Relaxed structures: amorphous SiO2/HfO2 with an oxide layer of 75% Sr and 25% Na

Each slab has the added oxide between SiO2 below and HfO2 above. Learned potentials melted, quenched and relaxed it. DFT then relaxed only its middle, for up to 12 steps.

A slab (Hf24Na2O103Si24Sr6), relaxed in r2SCAN:
159
Lattice="10.5 0 0 0 10.5 0 0 0 29" pbc="T T F"
O 4.816 9.271 5.379
O 5.303 1.534 5.505
O 2.946 6.941 5.602
O 7.318 10.379 5.59
O 1.127 8.597 5.693
O 5.71 4.229 5.806
Si 5.718 0.02 5.953
O 1.994 0.681 6.022
O 5.503 6.865 6.087
Si 4.252 7.87 6.095
O 0.053 6.23 6.169
O 7.854 5.862 6.305
Si 1.434 7.113 6.288
O 9.991 10.393 6.296
Si 5.011 2.874 6.387
O 3.381 3.003 6.353
O 0.699 2.908 6.463
Si 1.025 9.971 6.521
Si 8.499 0.38 6.602
O 8.59 2.023 6.58
Si 6.28 5.552 6.593
Si 2.096 2.129 6.778
Si 9.253 5.872 7.137
Si 9.8 2.844 7.31
O 5.594 0.103 7.576
O 3.852 8.416 7.562
O 9.397 4.352 7.676
O 5.571 2.79 7.932
O 1.685 7.072 7.907
O 8.112 10.235 8.045
O 1.512 9.627 8.052
O 6.005 5.307 8.194
O 2.183 1.842 8.383
O 9.069 6.907 8.401
Si 2.499 8.381 8.443
O 10.091 1.973 8.646
Si 6.66 10.375 8.758
Si 5.738 3.947 9.071
O 6.385 8.937 9.389
Si 0.972 1.828 9.52
O 6.353 0.992 9.861
O 7.125 3.455 9.927
Si 9.212 7.527 9.938
O 9.352 9.153 9.928
O 4.44 4.064 9.994
O 2.822 8.303 10.012
O 0.731 0.467 10.37
O 1.041 3.019 10.638
O 7.76 7.053 10.567
Si 7.258 1.976 10.712
O 5.165 7.262 10.844
Si 6.538 8.133 10.797
O 10.296 6.827 10.872
Si 9.8 10.347 10.944
O 8.695 1.193 10.955
Sr 9.274 4.696 11.181
Si 3.629 7.505 11.193
O 3.118 5.968 11.359
Si 4.001 4.61 11.463
O 6.756 9.055 12.031
O 6.607 2.265 12.161
Si 1.406 3.184 12.307
O 3.029 3.594 12.258
O 5.365 4.711 12.33
O 9.999 9.778 12.402
Na 1.974 10.385 12.381
O 3.316 8.369 12.52
O 0.511 4.406 12.851
O 1.323 1.857 13.147
Si 6.44 3.686 13.084
O 7.909 4.289 13.152
Sr 0.311 7.533 13.329
Sr 7.618 0.155 13.36
Si 3.259 8.311 14.224
O 5.652 3.227 14.387
O 2.12 9.407 14.528
O 2.662 6.858 14.591
Sr 3.346 4.541 14.745
O 4.774 8.586 14.783
O 9.151 0.666 15.033
O 5.898 0.513 15.139
Sr 9.543 4.176 15.181
O 9.595 6.821 15.372
Sr 1.128 0.953 15.476
Si 5.592 9.553 15.846
O 1.398 3.44 16.046
O 7.104 8.948 16.22
Hf 5.837 2.325 16.261
O 7.381 3.574 16.386
O 4.065 3.092 16.482
Hf 8.552 0.074 16.723
Na 1.53 7.253 16.674
O 4.524 9.84 17.031
Hf 8.759 7.183 17.085
O 9.78 9.083 17.348
O 6.92 0.947 17.504
O 9.973 1.255 17.474
O 9.229 5.077 17.482
Hf 2.434 3.328 17.663
O 6.903 6.377 17.716
O 2.878 5.396 17.811
O 2.618 1.275 17.97
Hf 7.345 4.387 18.224
O 10.378 7.008 18.439
O 5.837 3.064 18.482
Hf 3.492 10.088 18.68
O 2.174 8.443 18.754
O 0.729 3.403 18.989
O 4.736 8.255 19.207
Hf 10.132 1.725 19.347
O 8.402 2.951 19.275
Hf 10.192 5.168 19.288
Hf 3.204 6.686 19.326
O 8.218 8.281 19.263
Hf 6.705 1.518 19.42
Hf 10.2 8.833 19.353
Hf 6.437 7.308 19.491
O 0.853 0.065 19.787
O 4.987 0.445 19.818
O 8.495 0.401 19.853
O 8.265 5.536 19.904
O 5.01 5.773 19.876
O 1.476 5.77 20.008
O 3.132 1.692 21.519
O 6.628 1.688 21.52
O 10.132 1.687 21.525
O 3.134 6.942 21.527
O 6.63 6.938 21.529
O 10.129 6.938 21.529
O 3.127 4.415 21.721
O 6.628 4.414 21.721
O 10.133 4.411 21.72
O 3.128 9.666 21.724
O 6.63 9.661 21.719
O 10.129 9.662 21.716
Hf 1.378 0.278 22.006
Hf 4.881 0.276 22.007
Hf 8.379 0.277 22.006
Hf 1.379 5.526 22.014
Hf 4.878 5.528 22.014
Hf 8.381 5.528 22.012
Hf 3.129 2.939 23.106
Hf 6.628 2.941 23.104
Hf 10.13 2.941 23.107
Hf 3.129 8.192 23.111
Hf 6.63 8.19 23.111
Hf 10.13 8.194 23.108
O 1.387 1.646 23.479
O 4.881 1.646 23.478
O 8.372 1.649 23.476
O 1.377 4.086 23.539
O 4.875 4.086 23.535
O 8.381 4.088 23.532
O 1.386 6.898 23.483
O 4.88 6.895 23.488
O 8.381 6.898 23.485
O 1.375 9.339 23.533
O 4.881 9.335 23.532
O 8.38 9.339 23.532

A slab (Hf24Na2O103Si24Sr6), relaxed in r2SCAN:
159
Lattice="10.5 0 0 0 10.5 0 0 0 29" pbc="T T F"
O 3.835 1.949 5.37
O 5.42 7.312 5.369
O 7.179 9.641 5.53
O 4.566 9.791 5.452
O 4.214 4.76 5.617
O 2.009 0.063 5.804
O 2.869 7.014 5.908
O 0.617 8.298 5.861
Si 5.799 8.831 5.935
O 9.753 10.49 5.862
Si 3.579 0.453 6.013
O 0.619 5.64 5.996
Si 4.319 6.324 6.112
O 7.817 1.751 6.219
Si 3.627 3.347 6.216
Si 8.202 0.136 6.342
O 2.006 3.444 6.394
Si 0.658 9.84 6.358
O 9.778 3.491 6.504
Si 1.352 7.005 6.456
Si 0.667 4.243 6.826
Si 8.435 2.931 7.204
O 5.976 8.555 7.528
O 3.978 0.544 7.591
O 4.425 3.103 7.612
O 7.401 4.099 7.727
O 4.625 6.351 7.715
O 8.092 10.269 7.937
O 0.725 9.852 7.967
O 1.272 7.04 8.09
O 0.771 4.534 8.425
Si 4.677 1.736 8.45
Si 5.634 7.336 8.541
O 8.822 2.155 8.571
O 6.238 1.427 8.774
Si 7.788 0.97 8.985
O 6.863 6.361 8.991
Si 6.817 4.699 9.151
Si 0.951 5.978 9.287
Si 1.176 10.05 9.507
O 5.288 4.35 9.645
O 4.731 7.825 9.772
O 2.379 9.017 9.785
O 1.692 1.041 9.998
O 4.213 1.497 9.968
O 2.413 6.288 10.062
O 10.262 6.202 10.3
Si 3.164 7.716 10.302
O 10.346 9.637 10.328
O 7.721 4.283 10.429
O 8.016 0.425 10.494
Si 2.913 1.658 10.922
O 3.132 3.326 11.139
Si 4.586 4.129 11.11
Si 9.308 10.31 11.382
Sr 8.168 7.085 11.465
O 4.249 5.496 11.845
O 3.388 7.953 11.889
O 5.794 3.409 11.995
Si 7.423 3.899 12.041
O 10.166 1.001 12.068
O 3.164 1.04 12.361
Na 0.298 5.386 12.384
O 8.721 9.275 12.437
O 8.14 2.523 12.494
Sr 5.841 0.712 12.633
Si 4.385 6.906 12.666
O 5.91 7.317 12.719
O 7.903 5.159 12.872
Si 9.59 2.03 13.218
O 0.122 3.251 13.447
Na 2.742 9.461 13.483
O 0.907 7.165 13.712
O 3.644 6.626 14.09
Sr 2.697 3.108 14.21
O 4.799 9.817 14.31
O 9.248 1.246 14.558
O 5.495 1.929 14.732
Si 2.061 6.75 14.747
Sr 9.711 9.281 14.79
Sr 6.283 6.297 14.984
O 7.035 4.058 15.419
O 1.797 5.236 15.422
Sr 9.406 4.012 15.559
Si 5.7 3.249 15.733
O 4.372 4.145 15.718
O 8.133 7.803 15.746
Hf 4.707 0.352 15.848
O 2.265 7.994 15.801
O 2.932 1.372 15.856
O 5.859 2.37 17.191
O 0.881 3.021 17.303
O 6.083 6.972 17.316
O 6.197 10.102 17.275
O 8.802 10.129 17.331
O 8.739 2.728 17.392
O 3.598 9.914 17.389
Hf 2.087 4.821 17.456
O 0.831 6.552 17.51
Hf 7.522 8.395 17.484
O 1.067 10.048 17.553
Hf 2.273 1.318 17.798
Hf 2.288 8.218 17.823
Hf 7.659 1.224 17.869
O 3.404 6.264 17.927
O 3.285 3.319 18.172
O 9.027 8.079 18.814
Hf 10.076 3.037 18.941
O 9.083 4.821 18.859
Hf 4.98 2.9 19.035
Hf 5.086 6.626 18.965
Hf 4.904 9.944 19.033
Hf 10.158 9.983 18.972
Hf 10.171 6.407 19.099
O 3.769 1.145 19.198
O 3.779 8.288 19.271
O 8.987 1.196 19.376
O 0.988 1.312 19.445
O 1.126 4.737 19.397
O 5.8 4.736 19.394
O 6.307 1.247 19.471
O 1.008 8.295 19.496
O 6.336 8.36 19.464
O 5.102 3.02 21.136
O 10.357 3.005 21.137
O 5.106 6.51 21.136
O 10.361 6.507 21.138
O 5.104 10.008 21.129
O 10.354 10.013 21.131
O 2.381 3.014 21.335
O 7.63 3.014 21.331
O 2.384 6.511 21.332
O 7.636 6.508 21.325
O 2.381 10.013 21.324
O 7.628 10.009 21.335
Hf 1.266 1.262 21.618
Hf 6.518 1.262 21.617
Hf 1.268 4.763 21.623
Hf 6.515 4.763 21.621
Hf 1.268 8.263 21.615
Hf 6.517 8.257 21.617
Hf 3.852 3.014 22.722
Hf 9.102 3.009 22.719
Hf 3.853 6.513 22.721
Hf 9.101 6.508 22.718
Hf 3.852 10.012 22.712
Hf 9.104 10.009 22.717
O 2.705 1.261 23.143
O 5.144 1.264 23.084
O 7.955 1.263 23.145
O 10.395 1.257 23.091
O 5.146 4.765 23.096
O 7.954 4.763 23.147
O 10.395 4.758 23.093
O 2.705 8.266 23.142
O 5.146 8.263 23.088
O 7.955 8.255 23.145
O 10.395 8.264 23.085
O 2.704 4.766 23.152

A slab (Hf24Na2O103Si24Sr6), relaxed in r2SCAN:
159
Lattice="10.5 0 0 0 10.5 0 0 0 29" pbc="T T F"
O 3.696 0.195 5.299
O 1.957 2.213 5.336
O 0.95 10.071 5.385
O 6.264 9.827 5.499
O 7.103 7.134 5.672
O 8.821 9.131 5.682
Si 2.177 0.62 5.759
O 6.562 4.452 5.767
O 9.173 5.46 5.762
O 1.336 4.87 5.853
O 0.394 7.495 6.013
O 3.919 3.954 6.111
Si 7.304 8.705 6.127
Si 5.102 0.3 6.155
Si 2.313 3.588 6.203
Si 7.601 5.665 6.209
Si 10.387 9.056 6.17
O 5.554 1.892 6.275
Si 0.138 5.901 6.363
Si 5.445 3.518 6.569
O 2.238 0.575 7.367
O 4.855 10.169 7.639
O 6.982 8.707 7.74
O 10.259 9.547 7.712
O 2.057 3.175 7.75
O 7.612 5.646 7.831
O 0.058 5.784 7.978
O 5.776 3.847 8.159
Si 1.889 1.726 8.435
O 4.657 7.613 8.544
Si 5.565 8.991 8.505
O 0.335 1.472 8.831
Si 6.919 4.729 8.963
Si 10.296 10.442 9.041
O 8.059 3.485 9.237
O 8.742 0.577 9.369
O 3.01 1.588 9.556
O 5.873 9.69 9.943
Si 8.305 2.027 10.014
Sr 10.033 5.082 9.997
Si 4.314 7.309 10.227
O 6.501 5.143 10.397
O 0.253 9.657 10.367
O 3.616 5.888 10.484
O 1.538 4.273 10.624
O 6.838 1.683 10.686
O 3.517 8.61 10.829
O 9.542 2.575 10.965
Si 5.951 0.333 11.107
Si 3.203 1.923 11.102
Si 2.859 4.687 11.33
O 5.613 7.26 11.302
O 4.435 0.927 11.52
O 3.871 3.382 11.471
O 1.723 1.81 11.746
Si 6.599 5.999 11.733
O 8.111 6.668 11.794
Si 0.146 9.791 11.998
Si 0.16 2.188 12.129
Si 2.876 8.779 12.323
O 2.132 7.387 12.465
O 1.684 9.827 12.505
O 6.528 10.344 12.491
O 10.054 0.68 12.556
O 9.759 8.571 12.585
O 10.476 6.037 12.69
O 2.58 5.037 12.949
Si 9.24 7.066 12.954
O 6.224 5.249 13.071
O 0.05 3.205 13.312
Si 1.484 6.211 13.332
Sr 5.699 2.427 13.428
Sr 6.386 8.283 13.529
O 3.938 9.101 13.522
O 8.524 6.985 14.371
O 4.011 1.149 14.563
Si 4.135 10.124 14.848
O 7.622 1.771 14.895
O 1.47 6.514 14.882
Sr 10.089 2.248 15.297
O 5.735 9.754 15.308
Sr 7.013 5.303 15.465
O 5.239 7.026 15.526
Sr 3.36 5.22 15.572
Na 10.277 5.646 15.935
O 5.202 3.61 15.999
Hf 7.189 0.408 16.112
O 3.473 9.413 16.166
O 1.457 3.714 16.279
O 8.817 9.85 16.405
O 8.778 4.014 16.541
Na 1.535 8.445 16.948
Hf 4.978 8.22 16.978
O 6.806 1.676 17.749
O 6.971 7.028 17.664
O 3.41 7.129 17.676
O 10.049 7.32 17.7
O 3.267 1.783 17.85
Hf 4.993 3 17.806
O 6.54 9.54 17.784
Hf 8.425 8.526 17.899
O 10.257 2.166 17.988
Hf 1.7 3.209 18.069
Hf 8.363 3.281 18.268
O 3.585 4.351 18.372
O 6.465 4.238 18.548
O 1.374 10.132 18.918
O 1.218 4.955 18.964
O 8.791 4.895 19.34
Hf 3.133 6.117 19.326
O 8.637 10.018 19.255
Hf 6.509 0.398 19.44
Hf 3.114 0.527 19.423
Hf 10.274 0.75 19.447
Hf 6.892 6.007 19.396
Hf 10.308 6.297 19.4
O 4.73 9.889 19.424
O 5.099 1.919 19.83
O 5.042 6.792 19.841
O 1.534 2.007 19.943
O 8.477 1.979 19.932
O 1.543 7.288 19.934
O 8.453 7.376 19.87
O 3.255 0.788 21.536
O 6.76 0.788 21.536
O 10.259 0.788 21.537
O 3.263 6.039 21.536
O 6.765 6.038 21.533
O 10.26 6.037 21.535
O 3.264 3.316 21.736
O 6.766 3.317 21.733
O 10.263 3.316 21.734
O 3.263 8.567 21.73
O 6.761 8.566 21.728
O 10.263 8.566 21.73
Hf 1.512 2.204 22.022
Hf 5.015 2.206 22.02
Hf 8.513 2.204 22.022
Hf 1.513 7.455 22.017
Hf 5.012 7.455 22.016
Hf 8.512 7.454 22.015
Hf 3.264 4.79 23.122
Hf 6.766 4.793 23.12
Hf 10.263 4.79 23.122
Hf 3.261 10.042 23.121
Hf 6.761 10.039 23.119
Hf 10.261 10.04 23.12
O 1.51 0.836 23.494
O 5.01 0.837 23.492
O 8.511 0.837 23.497
O 1.512 3.644 23.55
O 5.016 3.646 23.547
O 8.514 3.647 23.547
O 1.514 6.085 23.491
O 5.015 6.087 23.49
O 8.513 6.089 23.493
O 1.512 8.895 23.543
O 5.012 8.895 23.544
O 8.51 8.896 23.54

A slab (Hf24Na2O103Si24Sr6), relaxed in r2SCAN:
159
Lattice="10.5 0 0 0 10.5 0 0 0 29" pbc="T T F"
O 6.327 1.685 5.346
O 8.274 3.358 5.265
O 5.627 4.313 5.58
O 10.084 5.055 5.674
O 4.597 10.316 5.706
O 1.891 0.118 5.805
Si 6.782 3.162 5.837
O 0.167 2.249 5.979
Si 9.652 3.538 6.121
O 1.067 7.062 6.127
O 9.02 7.674 6.146
O 9.786 10.264 6.106
O 7.184 9.766 6.208
Si 5.993 0.391 6.274
O 3.271 8.268 6.346
O 3.303 5.57 6.421
Si 3.222 9.884 6.426
Si 0.534 0.724 6.509
Si 10.114 6.482 6.484
Si 8.67 9.215 6.637
Si 4.653 4.762 6.846
Si 2.508 6.942 6.838
O 6.888 3.154 7.465
O 4.352 3.371 7.682
O 9.363 3.619 7.704
O 5.704 0.952 7.798
O 5.41 5.811 7.812
O 3.261 10.345 7.978
O 0.81 0.624 8.138
O 9.987 6.098 8.076
Si 5.638 2.513 8.271
O 8.748 9.251 8.258
O 2.224 7.022 8.431
Si 9.175 4.836 8.743
O 6.569 7.898 8.756
Si 2.168 0.381 9.028
O 7.698 5.417 9.007
Si 6.348 6.304 9.012
O 2.484 1.906 9.472
Si 7.761 8.795 9.477
O 6.993 1.91 9.59
O 4.961 2.922 9.807
O 2.876 4.605 9.823
Sr 9.397 1.756 9.902
Si 2.443 6.216 9.865
Si 3.401 3.086 10.136
O 1.726 9.837 10.14
O 9.729 4.34 10.188
O 7.175 9.999 10.346
O 8.791 7.968 10.409
O 5.796 5.935 10.48
O 1.037 6.164 10.63
O 3.512 7.052 10.758
Si 6.555 0.956 10.851
O 4.985 0.65 11.325
Si 0.04 5.162 11.461
Si 4.842 6.629 11.634
Si 1.118 10.092 11.649
O 0.001 0.722 11.698
O 3.304 2.638 11.722
Si 9.445 7.886 11.897
O 7.407 1.572 12.068
O 0.365 8.688 12.091
O 9.576 6.285 12.178
O 5.731 7.894 12.171
Si 3.749 1.138 12.286
O 2.518 0.049 12.405
O 0.602 4.099 12.442
Sr 6.655 3.997 12.673
O 4.569 5.578 12.782
Na 2.666 4.521 12.886
O 8.32 8.491 12.908
Si 6.859 7.831 13.368
Sr 9.093 1.185 13.739
O 7.176 6.281 13.746
O 4.184 1.371 13.809
O 8.674 3.738 14.28
O 6.344 8.745 14.585
O 5.646 3.402 14.741
Si 4.257 2.615 14.928
O 3.048 3.684 14.875
Hf 8.524 5.466 15.168
O 0.731 1.005 15.28
Sr 0.682 3.517 15.514
Sr 4.478 5.694 15.658
O 10.348 6.091 15.674
O 2.652 7.409 15.786
Sr 3.157 9.925 15.926
O 8.654 10.264 15.861
O 4.152 1.713 16.275
O 7.381 6.93 16.312
Hf 7.199 8.943 16.412
Na 6.819 2.823 16.601
Hf 10.299 0.416 16.833
O 8.181 4.664 16.973
Hf 1.157 7.108 16.983
O 9.408 2.216 17.172
O 0.974 9.115 17.378
O 5.542 9.468 17.351
O 4.873 4.016 17.579
O 1.748 3.639 17.705
O 8.599 8.368 17.891
O 2.137 0.82 18.021
Hf 3.421 2.478 18.049
Hf 8.288 6.276 18.128
O 2.335 6.325 18.351
O 10.277 5.949 18.524
O 7.592 0.683 18.869
O 10.183 0.595 19.076
O 4.704 1.374 19.099
Hf 8.891 2.317 19.071
O 6.577 6.073 19.073
Hf 1.402 4.806 19.257
Hf 1.588 9.906 19.328
Hf 5.296 10.054 19.304
Hf 5.511 4.484 19.379
Hf 8.69 9.61 19.476
O 7.104 3.334 19.726
O 3.462 9.174 19.689
O 3.429 3.765 19.806
O 10.403 3.402 19.863
O 0.028 8.714 19.917
O 6.875 8.846 19.932
O 1.715 4.785 21.503
O 5.216 4.789 21.504
O 8.707 4.789 21.505
O 1.714 10.034 21.498
O 5.216 10.037 21.499
O 8.706 10.038 21.499
O 1.718 2.258 21.693
O 5.22 2.261 21.699
O 8.717 2.262 21.697
O 1.717 7.508 21.695
O 5.217 7.51 21.699
O 8.716 7.511 21.697
Hf 3.468 3.374 21.985
Hf 6.967 3.378 21.988
Hf 10.468 3.374 21.985
Hf 3.469 8.623 21.982
Hf 6.967 8.627 21.985
Hf 10.468 8.622 21.981
Hf 1.718 0.786 23.081
Hf 5.218 0.788 23.084
Hf 8.716 0.789 23.083
Hf 1.717 6.037 23.085
Hf 5.218 6.038 23.089
Hf 8.716 6.039 23.088
O 3.467 1.933 23.511
O 6.968 1.935 23.511
O 10.469 1.934 23.51
O 3.467 4.743 23.458
O 6.965 4.745 23.466
O 10.466 4.743 23.456
O 3.467 7.185 23.512
O 6.969 7.187 23.513
O 10.468 7.185 23.511
O 3.467 9.992 23.453
O 6.965 9.994 23.461
O 10.465 9.993 23.451

A slab (Hf24Na2O103Si24Sr6), relaxed in r2SCAN:
159
Lattice="10.5 0 0 0 10.5 0 0 0 29" pbc="T T F"
O 10.432 10.447 5.076
O 2.629 0.649 5.177
O 0.204 5.222 5.174
O 7.85 9.579 5.199
O 2.8 4.302 5.293
O 0.784 2.546 5.354
O 5.471 4.987 5.405
O 8.093 5.905 5.365
O 9.876 7.841 5.527
O 6.049 7.687 5.558
O 5.212 10.276 5.573
Si 1.084 0.961 5.657
Si 1.238 4.073 5.755
Si 9.383 9.387 5.769
O 4.524 2.376 5.889
Si 6.55 6.152 5.872
Si 9.622 6.257 5.874
Si 4.026 0.804 6.045
Si 4.257 4.004 5.989
Si 6.425 9.243 5.957
O 1.032 0.646 7.245
O 1.184 4.244 7.367
O 9.28 9.691 7.374
O 4.113 4.438 7.546
O 6.723 6.075 7.466
O 9.85 6.064 7.493
O 3.598 0.367 7.579
O 6.734 9.429 7.559
Si 8.024 10.09 8.322
Si 2.177 0.593 8.367
O 7.815 1.216 8.413
Si 0.467 5.274 8.387
O 5.628 2.714 8.692
Si 4.707 4.016 8.986
Si 6.639 6.279 9.041
O 2.097 1.941 9.226
O 1.867 9.805 9.239
O 1.443 6.118 9.348
O 10.079 4.347 9.395
O 5.949 7.675 9.438
Si 7.017 2.264 9.476
O 5.562 5.216 9.648
O 8.07 6.149 9.723
O 7.949 3.525 9.761
O 7.924 9.469 9.823
Sr 10.152 1.994 10.066
O 3.621 3.778 10.153
O 5.241 9.868 10.406
Si 8.843 4.919 10.492
Si 6.5 8.825 10.465
Si 2.72 2.524 10.654
O 0.589 8.097 10.718
Si 1.431 9.462 10.768
O 6.861 1.485 10.9
Si 0.994 6.52 10.923
O 3.743 1.39 11.225
O 10.094 5.8 11.304
O 0.44 0.034 11.382
O 2.88 9.36 11.532
Si 4.181 10.362 11.514
O 1.521 2.85 11.594
Sr 4.524 6.6 11.812
O 6.776 8.188 11.873
O 8.077 4.739 11.953
O 2.167 6.387 11.975
O 9.133 2.072 12.164
Si 7.614 1.664 12.391
Sr 9.148 8.86 12.406
O 4.795 10.27 12.983
O 6.762 2.815 13.177
Si 7.129 4.442 13.239
O 5.699 5.16 13.176
O 7.555 0.317 13.289
Sr 0.624 1.45 13.448
O 0.291 7.68 13.546
Na 9.929 5.263 13.617
Na 4.532 3.178 13.681
O 3.986 7.83 14
O 3.033 5.336 14.326
Si 4.596 9.3 14.28
Hf 1.884 7.11 14.369
O 7.847 4.806 14.627
O 2.776 2.078 14.821
O 0.365 3.316 14.841
O 9.718 10.225 14.822
O 5.988 9.231 15.074
O 3.392 10.019 15.097
Hf 7.603 10.421 15.316
Hf 2.084 4.051 15.443
O 0.809 5.781 15.504
Sr 5.413 6.049 15.489
Si 3.014 0.874 15.86
O 4.687 3.832 15.967
O 6.957 1.544 16.212
Sr 8.942 3.29 16.22
O 1.474 8.109 16.235
Hf 10.481 9.568 16.545
O 8.326 9.023 16.602
O 1.709 0.54 16.797
O 4.054 1.249 17.038
Hf 5.571 2.771 17.246
O 9.646 0.788 17.324
O 2.09 4.617 17.354
Hf 0.739 6.406 17.47
O 9.677 5.184 17.839
O 7.041 4.034 17.901
O 10.029 8.02 18.017
O 6.096 8.313 17.963
O 4.161 6.277 18.128
Hf 8.03 8.265 18.48
Hf 2.64 1.058 18.708
O 4.309 3.05 18.812
Hf 4.438 8.108 18.867
Hf 3.232 4.723 18.997
O 3.682 9.905 19.028
Hf 9.49 0.833 19.234
Hf 8.431 4.584 19.227
O 1.745 2.833 19.329
O 1.703 6.343 19.26
O 0.972 10.434 19.289
O 8.816 2.625 19.42
O 7.95 10 19.497
O 7.654 6.518 19.602
O 5.221 8.2 20.723
O 5.004 5.159 20.841
O 10.325 4.797 20.867
O 2.436 8.244 21.029
O 10.478 8.198 21.048
O 10.475 1.212 21.061
O 5.248 1.279 21.086
O 2.513 4.782 21.088
O 2.453 1.126 21.174
Hf 1.613 2.99 21.316
Hf 1.406 6.445 21.335
Hf 6.439 9.939 21.322
O 7.708 4.483 21.378
Hf 1.324 9.941 21.399
Hf 6.649 6.309 21.506
O 7.684 8.335 21.549
O 7.759 0.851 21.974
Hf 3.923 8.217 22.443
Hf 6.56 2.788 22.464
Hf 9.287 4.668 22.562
Hf 4.042 4.918 22.597
Hf 9.345 8.01 22.6
Hf 3.975 1.031 22.696
Hf 9.52 1.331 22.695
O 0.283 2.994 22.842
O 3.199 2.995 22.767
O 0.093 6.42 22.904
O 2.779 6.535 22.933
O 5.271 6.747 22.88
O 5.218 9.754 22.892
O 8.153 6.361 23.023
O 2.668 9.877 23.005
O 10.191 9.905 23.048
O 8.37 2.94 23.404
O 5.731 4.274 23.384
O 5.5 1.721 23.704

A slab (Hf24Na2O103Si24Sr6), relaxed in r2SCAN:
159
Lattice="10.5 0 0 0 10.5 0 0 0 29" pbc="T T F"
O 8.019 7.15 5.275
O 6.321 9.27 5.381
O 5.318 6.712 5.527
O 8.17 0.663 5.731
O 4.869 4.063 5.668
O 5.598 1.404 5.903
O 0.346 6.641 5.923
Si 6.573 7.713 5.853
O 3.066 2.214 6.081
Si 6.651 0.181 6.168
O 2.818 5.676 6.174
O 0.367 1.914 6.319
Si 4.449 5.534 6.268
Si 9.285 6.987 6.314
Si 4.62 2.615 6.4
O 8.524 3.012 6.5
Si 9.27 1.555 6.596
O 1.88 10.378 6.646
Si 1.857 1.486 6.878
Si 1.638 6.504 6.924
O 9.398 8.479 6.966
O 8.886 5.684 7.196
O 2.342 7.92 7.244
O 6.735 7.722 7.473
Si 8.494 4.187 7.613
O 6.513 10.289 7.766
O 9.37 0.597 7.919
O 4.791 5.529 7.863
Si 1.972 9.331 7.879
O 4.869 2.918 8.002
Si 9.541 9.507 8.222
O 7.057 4.287 8.313
O 1.124 5.967 8.391
O 2.27 1.735 8.466
O 9.59 3.572 8.641
Si 6.81 8.898 8.583
Si 5.484 4.293 8.658
O 0.569 9.319 8.716
O 3.149 9.835 8.871
O 8.356 9.088 9.242
Si 2.961 0.833 9.581
O 5.979 8.501 9.876
O 4.454 1.283 10.097
O 5.072 4.012 10.236
Si 9.733 3.804 10.262
O 8.754 5.129 10.445
Sr 0.741 6.667 10.559
O 1.942 1.199 10.802
O 0.606 4.156 10.944
Si 4.881 2.581 11
O 8.896 2.555 11.112
Na 9.143 10.451 11.201
Si 6.339 8.065 11.426
O 7.038 6.625 11.584
O 6.31 2.204 11.688
O 0.412 9.106 11.735
Si 8.277 5.638 11.918
O 4.825 7.974 11.994
O 3.798 2.437 12.248
O 7.196 9.208 12.169
Si 2.329 1.565 12.347
Si 7.761 2.736 12.283
O 7.684 4.298 12.696
O 9.529 6.288 12.654
O 2.422 7.844 12.83
Si 1.542 9.245 12.842
O 2.681 10.495 12.791
Sr 5.242 0.002 12.941
Na 0.849 4.574 13.212
O 1.405 2.29 13.391
Si 3.982 7.619 13.379
O 7.949 1.767 13.585
Sr 8.927 8.279 13.934
O 4.299 6.208 14.033
O 4.432 8.829 14.348
O 0.782 9.48 14.269
O 7.456 6.691 15.076
O 5.247 1.166 15.226
Sr 4.49 4.213 15.264
Hf 7.231 1.573 15.484
O 1.946 4.642 15.472
O 7.831 10.057 15.515
O 6.849 3.47 15.612
O 2.143 7.366 15.711
Sr 0.948 2.413 15.777
O 2.785 0.045 15.938
Sr 5.361 7.651 16.12
Hf 1.345 9.093 16.145
Hf 7.741 5.225 16.236
O 9.934 8.416 16.329
Si 4.114 0.797 16.375
O 9.578 4.135 16.364
Si 2.198 5.914 16.412
O 3.523 2.255 16.878
O 3.643 5.793 17.122
Hf 8.84 9.773 17.17
O 0.285 0.177 17.334
O 6.087 5.521 17.277
O 8.154 1.318 17.369
O 4.947 0.048 17.552
O 1.094 6.045 17.67
O 8.688 6.237 17.793
Hf 10.084 4.608 18.193
O 1.144 3.285 18.289
O 1.996 8.774 18.298
O 7.45 8.992 18.53
O 4.886 7.945 18.635
Hf 2.95 2.689 18.744
Hf 4.873 5.804 18.879
O 8.545 3.672 19.003
O 4.378 3.861 19.073
Hf 5.503 9.651 19.203
Hf 0.982 10.284 19.23
Hf 8.223 1.847 19.33
Hf 1.329 7.173 19.319
Hf 8.381 7.3 19.396
O 10.155 8.659 19.385
O 2.764 0.879 19.649
O 6.525 0.906 19.835
O 9.951 0.99 19.812
O 10.108 6.108 19.853
O 3.012 6.317 19.852
O 6.666 6.363 19.86
O 1.3 4.712 21.485
O 4.796 4.714 21.487
O 8.305 4.716 21.487
O 1.296 9.963 21.48
O 4.806 9.964 21.481
O 8.3 9.966 21.48
O 1.304 1.991 21.668
O 4.799 1.992 21.673
O 8.302 1.991 21.673
O 1.302 7.238 21.678
O 4.801 7.24 21.675
O 8.299 7.24 21.676
Hf 3.05 0.874 21.959
Hf 6.55 0.875 21.961
Hf 10.052 0.872 21.96
Hf 3.05 6.121 21.97
Hf 6.549 6.124 21.967
Hf 10.05 6.122 21.97
Hf 1.303 3.456 23.066
Hf 4.8 3.457 23.068
Hf 8.303 3.457 23.066
Hf 1.3 8.707 23.064
Hf 4.801 8.709 23.064
Hf 8.3 8.711 23.065
O 3.046 4.747 23.444
O 10.055 4.75 23.444
O 6.551 4.75 23.438
O 3.048 9.998 23.427
O 6.553 10.004 23.436
O 10.05 10.001 23.435
O 3.05 2.304 23.493
O 6.55 2.31 23.489
O 10.054 2.307 23.486
O 3.053 7.558 23.496
O 6.549 7.561 23.493
O 10.049 7.56 23.493
